Relaxed surfaces of Hf2Si2SbTe (P4/nmm)

Miller indices refer to the conventional cell with roughly a = 3.7 Å, c = 18.0 Å. A slab's termination, or an adsorbate's site, needn't be the most stable one. Unless it was free, the lattice is the bulk crystal's, which may come from another functional.

A (001) slab (4 Hf, 2 Sb, 4 Si and 2 Te atoms), relaxed in r2SCAN+rVV10:
12
Lattice="3.6829 0 0 0 3.6829 0 0 0 30.4187" pbc="T T F"
Te 0.921 0.921 7.471
Hf 2.762 2.762 8.822
Si 2.762 0.921 10.922
Si 0.921 2.762 10.922
Hf 0.921 0.921 12.986
Sb 2.762 2.762 14.273
Sb 0.921 0.921 16.145
Hf 2.762 2.762 17.432
Si 2.762 0.921 19.496
Si 0.921 2.762 19.496
Hf 0.921 0.921 21.597
Te 2.762 2.762 22.948

A (110) slab (20 Hf, 10 Sb, 20 Si and 10 Te atoms), relaxed in r2SCAN+rVV10:
60
Lattice="5.2084 0 0 0 18.4254 0 0 0 28.0211" pbc="T T F"
Sb 0.085 1.137 8.371
Si 0.086 3.722 8.369
Si 2.69 14.703 8.369
Sb 2.69 17.289 8.371
Te 2.689 7.415 8.467
Te 0.085 11.01 8.467
Hf 2.689 2.432 8.913
Hf 0.085 15.993 8.913
Hf 0.086 6.338 9.022
Hf 2.69 12.087 9.022
Si 1.451 4.363 10.317
Si 3.929 4.364 10.316
Si 1.325 14.061 10.316
Si 4.055 14.062 10.317
Sb 2.689 0.934 11.276
Hf 0.085 2.211 11.343
Hf 2.689 16.214 11.343
Sb 0.085 17.491 11.276
Hf 2.689 6.449 11.427
Te 0.085 7.823 11.396
Te 2.689 10.602 11.396
Hf 0.085 11.977 11.427
Si 1.384 4.29 12.752
Si 3.994 4.289 12.752
Si 1.39 14.136 12.752
Si 3.988 14.136 12.752
Sb 0.084 0.95 14.011
Hf 2.688 2.185 14.011
Hf 0.085 6.385 14.011
Te 2.689 7.771 14.011
Te 0.085 10.654 14.011
Hf 2.689 12.04 14.011
Hf 0.084 16.24 14.011
Sb 2.688 17.475 14.011
Si 1.384 4.29 15.269
Si 3.994 4.289 15.269
Si 1.39 14.136 15.269
Si 3.988 14.136 15.269
Hf 2.689 6.449 16.594
Te 0.085 7.823 16.625
Te 2.689 10.602 16.625
Hf 0.085 11.977 16.594
Sb 2.689 0.934 16.745
Hf 0.085 2.211 16.678
Hf 2.689 16.214 16.678
Sb 0.085 17.491 16.745
Si 1.451 4.363 17.705
Si 3.929 4.364 17.705
Si 1.325 14.061 17.705
Si 4.055 14.062 17.705
Hf 0.086 6.338 18.999
Hf 2.69 12.087 18.999
Hf 2.689 2.432 19.109
Hf 0.085 15.993 19.109
Sb 0.085 1.137 19.65
Te 2.689 7.415 19.554
Te 0.085 11.01 19.554
Sb 2.69 17.289 19.65
Si 0.086 3.722 19.652
Si 2.69 14.703 19.652

A (112) slab (20 Hf, 10 Sb, 20 Si and 10 Te atoms), relaxed in r2SCAN+rVV10:
60
Lattice="5.2084 0 0 0 19.1474 0 0 0 27.3547" pbc="T T F"
Sb 2.604 1.571 7.517
Te 0 9.568 7.559
Si 1.283 12.912 7.69
Si 3.925 12.912 7.69
Hf 2.604 10.656 8.2
Hf 0 0.767 8.327
Sb 2.604 15.289 8.255
Te 0 5.351 9.098
Hf 2.604 4.225 9.376
Hf 0 14.569 9.392
Sb 0 17.592 9.886
Si 1.303 12.231 10.042
Si 3.906 12.231 10.042
Te 2.604 8.516 10.149
Si 1.292 2.07 10.21
Si 3.917 2.07 10.21
Hf 0 9.844 10.543
Hf 2.604 18.909 10.581
Hf 2.604 13.863 11.838
Hf 0 3.773 11.863
Te 2.604 5.035 12.094
Sb 0 15.058 12.148
Si 1.311 1.327 12.522
Si 3.897 1.327 12.522
Si 1.291 11.479 12.451
Si 3.918 11.479 12.451
Te 0 7.778 12.644
Sb 2.604 16.874 12.613
Hf 2.604 9.087 13.043
Hf 0 18.095 13.033
Hf 2.604 2.976 14.312
Hf 0 13.116 14.321
Te 0 4.286 14.711
Sb 2.604 14.337 14.742
Si 1.311 10.737 14.833
Si 3.897 10.737 14.833
Si 1.291 0.585 14.904
Si 3.918 0.585 14.904
Sb 0 16.153 15.207
Te 2.604 7.028 15.261
Hf 0 8.291 15.491
Hf 2.604 17.347 15.517
Hf 0 2.22 16.812
Hf 2.604 12.302 16.774
Si 1.292 9.993 17.145
Si 3.917 9.993 17.145
Te 2.604 3.547 17.205
Si 1.303 18.98 17.312
Si 3.906 18.98 17.312
Sb 0 13.619 17.469
Hf 2.604 7.839 17.979
Hf 0 16.642 17.963
Te 0 6.713 18.257
Hf 0 11.296 19.027
Sb 2.604 15.922 19.099
Hf 2.604 1.407 19.155
Si 1.283 18.299 19.665
Si 3.925 18.299 19.665
Te 0 2.496 19.796
Sb 2.604 10.492 19.838

A (102) slab (32 Hf, 16 Sb, 32 Si and 16 Te atoms), relaxed in r2SCAN+rVV10 with the first 34 atoms held:
96
Lattice="7.3658 0 0 0 19.8432 0 0 0 28.6791" pbc="T T F"
Hf 2.762 3.535 12.137
Hf 6.445 3.535 12.137
Hf 0.921 18.828 12.302
Hf 4.604 18.828 12.302
Hf 2.762 14.023 12.364
Hf 6.445 14.023 12.364
Hf 0.921 9.473 12.528
Hf 4.604 9.473 12.528
Si 2.762 0.902 13.068
Si 6.445 0.902 13.068
Si 2.762 11.422 13.307
Si 6.445 11.422 13.307
Sb 2.762 16.956 13.536
Sb 6.445 16.956 13.536
Te 2.762 7.558 13.746
Te 6.445 7.558 13.746
Te 0.921 4.083 14.34
Te 4.604 4.083 14.34
Sb 0.921 14.528 14.549
Sb 4.604 14.528 14.549
Si 0.921 0.218 14.778
Si 4.604 0.218 14.778
Si 0.921 10.739 15.017
Si 4.604 10.739 15.017
Hf 2.762 2.168 15.557
Hf 6.445 2.168 15.557
Hf 0.921 17.461 15.721
Hf 4.604 17.461 15.721
Hf 2.762 12.656 15.784
Hf 6.445 12.656 15.784
Hf 0.921 8.106 15.948
Hf 4.604 8.106 15.948
Si 2.762 19.378 16.488
Si 6.445 19.378 16.488
Te 0.921 6.314 7.118
Sb 0.921 17.463 7.602
Sb 4.604 17.482 7.604
Si 4.604 2.884 8.026
Si 0.921 2.78 8.122
Si 0.921 13.347 8.317
Si 4.604 13.342 8.318
Hf 2.619 4.771 8.774
Hf 6.588 4.771 8.774
Hf 0.921 0.31 8.948
Hf 4.604 0.377 8.9
Hf 2.763 15.422 8.883
Hf 6.445 15.422 8.883
Hf 0.921 10.92 9.32
Hf 4.604 10.922 9.335
Si 2.769 2.246 9.677
Si 6.439 2.246 9.677
Si 2.76 12.84 9.88
Si 6.447 12.84 9.88
Sb 2.779 18.28 10.005
Sb 6.428 18.28 10.005
Te 2.762 8.899 10.187
Te 6.445 8.899 10.187
Te 4.604 5.502 10.753
Te 0.921 5.474 10.957
Sb 0.921 15.843 11.071
Sb 4.604 15.83 11.066
Si 0.921 1.571 11.412
Si 4.604 1.575 11.406
Si 0.921 12.11 11.691
Si 4.604 12.111 11.697
Si 2.763 10.067 16.68
Si 6.444 10.067 16.68
Sb 2.76 15.621 17.001
Sb 6.447 15.621 17.001
Te 2.76 6.176 17.175
Te 6.448 6.176 17.175
Te 4.604 2.779 17.736
Te 0.921 2.694 17.917
Sb 0.921 13.187 18.087
Sb 4.604 13.182 18.086
Si 4.604 18.664 18.157
Si 0.921 18.702 18.292
Si 0.921 9.347 18.423
Si 4.604 9.348 18.424
Hf 2.876 0.783 18.933
Hf 6.331 0.783 18.933
Hf 2.761 11.265 19.171
Hf 6.446 11.265 19.171
Hf 4.604 16.039 19.185
Hf 0.921 16.06 19.207
Hf 0.921 6.726 19.372
Hf 4.604 6.726 19.374
Si 2.802 18.044 19.716
Si 6.405 18.044 19.716
Si 2.761 8.789 19.995
Si 6.447 8.789 19.995
Sb 2.758 13.991 20.466
Sb 6.449 13.991 20.466
Te 2.767 5.161 20.899
Te 6.44 5.161 20.899
Te 4.604 1.04 21.147

A (214) slab (28 Hf, 14 Sb, 28 Si and 14 Te atoms), relaxed in r2SCAN+rVV10:
84
Lattice="8.2353 0 0 3.2941 19.5678 0 0 0 25.7133" pbc="T T F"
Te 2.733 9.372 6.98
Sb 3.069 3.249 7.175
Hf 5.177 5.044 7.868
Sb 7.932 5.194 7.871
Si 4.21 18.305 7.912
Si 3.753 7.275 8.122
Te 9.21 15.294 8.344
Si 8.392 18.864 8.273
Hf 2.72 0.635 8.635
Sb 5.376 2.002 8.728
Si 6.151 7.515 8.719
Hf 6.489 17.162 8.757
Hf 4.653 9.769 8.933
Te 7.139 11.164 8.923
Hf 2.07 5.458 9.304
Si 8.683 7.733 9.537
Hf 3.494 16.09 9.456
Si 10.348 18.283 9.475
Hf 7.835 1.121 10.173
Hf 9.51 10.187 10.238
Si 2.933 7.978 10.291
Te 6.059 14.884 10.33
Si 4.542 18.546 10.275
Sb 1.966 2.67 10.437
Sb 4.558 4.59 10.542
Te 3.657 11.866 10.515
Si 7.009 18.814 10.841
Hf 7.012 6.045 10.896
Hf 8.681 16.56 10.895
Si 5.399 8.249 11.05
Hf 4.475 1.722 11.622
Hf 6.243 10.803 11.744
Si 9.466 19.096 11.701
Si 7.857 8.527 11.782
Sb 6.979 3.187 11.97
Sb 1.246 5.182 12.067
Te 8.701 12.375 12.113
Te 2.838 15.507 12.13
Hf 5.348 17.046 12.355
Hf 3.729 6.599 12.495
Si 3.663 19.336 12.476
Si 2.08 8.85 12.578
Si 2.861 0.023 13.135
Hf 1.212 2.274 13.218
Si 4.573 9.104 13.237
Hf 2.887 11.394 13.358
Sb 3.695 3.691 13.646
Te 5.398 12.933 13.584
Te 7.769 16.065 13.601
Sb 6.197 5.686 13.743
Si 5.319 0.346 13.932
Si 7.004 9.345 14.012
Hf 10.228 17.638 13.969
Hf 8.702 7.15 14.091
Si 7.777 0.623 14.663
Hf 6.164 2.828 14.817
Hf 7.79 11.881 14.818
Si 9.461 9.627 14.872
Sb 8.619 4.283 15.172
Te 4.579 16.574 15.198
Sb 2.975 6.202 15.276
Si 2.008 0.894 15.422
Si 3.694 9.895 15.438
Te 10.412 13.557 15.384
Hf 5.341 7.751 15.54
Hf 6.96 18.253 15.475
Si 4.493 1.14 16.176
Si 6.122 10.158 16.239
Hf 4.741 12.351 16.258
Hf 2.871 3.415 16.41
Te 9.332 17.277 16.791
Hf 3.582 18.672 16.78
Si 7.025 1.358 16.994
Sb 7.8 6.871 16.986
Hf 9.981 11.279 16.956
Hf 2.221 8.237 17.078
Si 8.078 9.576 17.441
Te 7.261 13.147 17.37
Si 1.189 1.598 17.591
Sb 5.244 3.678 17.842
Hf 7.999 3.829 17.846
Si 4.025 10.135 17.801
Sb 1.872 5.624 18.538
Te 5.502 19.068 18.734

A (113) slab (20 Hf, 10 Sb, 20 Si and 10 Te atoms), relaxed in r2SCAN+rVV10 with the first 36 atoms held:
60
Lattice="5.2084 0 0 2.6042 20.0133 0 0 0 30.6094" pbc="T T F"
Hf 2.604 12.379 12.041
Te 5.208 6.308 12.295
Si 1.302 9.97 12.434
Si 3.906 9.97 12.434
Sb 5.208 13.557 12.54
Hf 2.604 7.529 12.813
Hf 2.604 1.302 13.001
Sb 2.604 15.287 13.274
Si 3.906 18.874 13.381
Si 6.511 18.874 13.381
Te 5.208 2.523 13.519
Hf 5.208 16.465 13.773
Hf 5.208 11.362 14.438
Te 2.604 5.291 14.693
Si 1.302 8.953 14.831
Si 3.906 8.953 14.831
Sb 2.604 12.541 14.938
Hf 5.208 6.512 15.21
Hf 5.208 0.285 15.399
Sb 5.208 14.27 15.671
Si 3.906 17.858 15.778
Si 6.511 17.858 15.778
Te 2.604 1.506 15.917
Hf 2.604 15.448 16.171
Hf 2.604 10.346 16.836
Te 5.208 4.274 17.09
Si 1.302 7.936 17.229
Si 3.906 7.936 17.229
Sb 5.208 11.524 17.336
Hf 2.604 5.495 17.608
Hf 5.208 19.282 17.797
Sb 2.604 13.253 18.069
Si 3.906 16.841 18.176
Si 6.511 16.841 18.176
Te 5.208 0.49 18.314
Hf 5.208 14.432 18.569
Te 5.208 9.113 7.273
Hf 2.604 9.483 8.312
Te 2.604 7.178 9.816
Hf 5.208 13.335 9.786
Sb 2.604 14.628 9.831
Si 3.916 10.962 10.098
Si 6.501 10.962 10.098
Sb 5.208 17.614 10.122
Hf 5.208 8.547 10.438
Si 3.874 19.847 11.167
Si 6.543 19.847 11.167
Hf 2.604 17.414 11.433
Hf 5.208 9.397 19.176
Si 1.269 6.964 19.443
Si 3.939 6.964 19.443
Hf 2.604 18.264 20.172
Sb 2.604 9.197 20.487
Si 3.896 15.848 20.512
Si 6.521 15.848 20.512
Sb 5.208 12.183 20.779
Hf 2.604 13.475 20.824
Te 5.208 19.633 20.793
Hf 5.208 17.328 22.297
Te 2.604 17.697 23.336
